Relaxed crystal structures

Ta5Si3 (I4/mcm), relaxed in r2SCAN+rVV10:
{"group": "I4/mcm", "cell": {"a": 6.512, "c": 11.838}, "sites": [["Ta", "4c", 0, 0, 0], ["Ta", "16l", 0.165, 0.665, 0.15], ["Si", "4a", 0, 0, 0.25], ["Si", "8h", 0.3702, 0.8702, 0]]}

TaPtSi (Pnma), relaxed in r2SCAN+rVV10:
{"group": "Pnma", "cell": {"a": 6.416, "b": 3.795, "c": 7.374}, "sites": [["Ta", "4c", 0.0259, 0.25, 0.6624], ["Pt", "4c", 0.1522, 0.25, 0.0682], ["Si", "4c", 0.7701, 0.25, 0.1262]]}

Ta2SiB2 (Pmmn), relaxed in r2SCAN+rVV10:
{"group": "Pmmn", "origin": 2, "cell": {"a": 3.267, "b": 3.152, "c": 11.061}, "sites": [["Ta", "2a", 0.25, 0.25, 0.0821], ["Ta", "2b", 0.25, 0.75, 0.3153], ["B", "2a", 0.25, 0.25, 0.8501], ["B", "2b", 0.25, 0.75, 0.7634], ["Si", "2b", 0.25, 0.75, 0.5575]]}

Ta2SiB2 (Cmcm), no spin, relaxed in r2SCAN+rVV10:
{"group": "Cmcm", "cell": {"a": 3.26, "b": 23.756, "c": 3.13}, "sites": [["Ta", "4c", 0, 0.7119, 0.25], ["Ta", "4c", 0, 0.3962, 0.25], ["B", "4c", 0, 0.8208, 0.25], ["B", "4c", 0, 0.1388, 0.25], ["Si", "4c", 0, 0.0431, 0.25]]}

Ta2SiB2 (Cmmm), no spin, relaxed in r2SCAN+rVV10:
{"group": "Cmmm", "cell": {"a": 3.14, "b": 11.011, "c": 3.307}, "sites": [["Si", "2a", 0, 0, 0], ["B", "4i", 0, 0.2082, 0], ["Ta", "4j", 0, 0.3665, 0.5]]}

Ta5Si2Sb (I4/mcm), relaxed in r2SCAN+rVV10:
{"group": "I4/mcm", "cell": {"a": 6.674, "c": 11.991}, "sites": [["Ta", "4c", 0, 0, 0], ["Ta", "16l", 0.1598, 0.6598, 0.1436], ["Sb", "4a", 0, 0, 0.25], ["Si", "8h", 0.3678, 0.8678, 0]]}

TaSi2 (I4/mmm), no spin, relaxed in r2SCAN+rVV10:
{"group": "I4/mmm", "cell": {"a": 3.26, "c": 8.144}, "sites": [["Ta", "2a", 0, 0, 0], ["Si", "4e", 0, 0, 0.3315]]}

Zr2Ta3Si4 (P21/c), relaxed in r2SCAN+rVV10:
{"group": "P2_1/c", "cell": {"a": 6.839, "b": 6.838, "c": 6.688, "beta": 109.27}, "sites": [["Ta", "2a", 0, 0, 0], ["Ta", "4e", 0.7519, 0.8231, 0.2463], ["Zr", "4e", 0.6883, 0.1706, 0.5614], ["Si", "4e", 0.5762, 0.9652, 0.8567], ["Si", "4e", 0.9905, 0.3742, 0.8709]]}

Ta5Si3As (P-1), relaxed in r2SCAN+rVV10:
{"group": "P-1", "cell": {"a": 7.219, "b": 6.627, "c": 6.679, "alpha": 89.96, "beta": 115.55, "gamma": 90.41}, "sites": [["Ta", "1a", 0, 0, 0], ["Ta", "1g", 0, 0.5, 0.5], ["Ta", "2i", 0.7462, 0.8234, 0.2133], ["Ta", "2i", 0.7454, 0.6788, 0.715], ["Ta", "2i", 0.7224, 0.149, 0.5356], ["Ta", "2i", 0.7267, 0.3358, 0.037], ["Si", "2i", 0.5823, 0.9948, 0.817], ["As", "2i", 0.5855, 0.5003, 0.3114], ["Si", "2i", 0.9906, 0.3729, 0.8685], ["Si", "2i", 0.9919, 0.1276, 0.3715]]}

ZrTa4Si4 (P21), no spin, relaxed in r2SCAN+rVV10:
{"group": "P2_1", "cell": {"a": 6.765, "b": 6.777, "c": 6.615, "beta": 109.27}, "sites": [["Ta", "2a", -0.0012, 0, 0.7503], ["Ta", "2a", 0.7505, 0.8213, 0.9967], ["Ta", "2a", 0.25, 0.1776, 0.5042], ["Zr", "2a", 0.6839, 0.1662, 0.3092], ["Ta", "2a", 0.3114, 0.827, 0.1913], ["Si", "2a", 0.5742, 0.9656, 0.6075], ["Si", "2a", 0.4239, 0.0319, 0.8974], ["Si", "2a", 0.9855, 0.3725, 0.6212], ["Si", "2a", 0.0132, 0.6273, 0.8819]]}
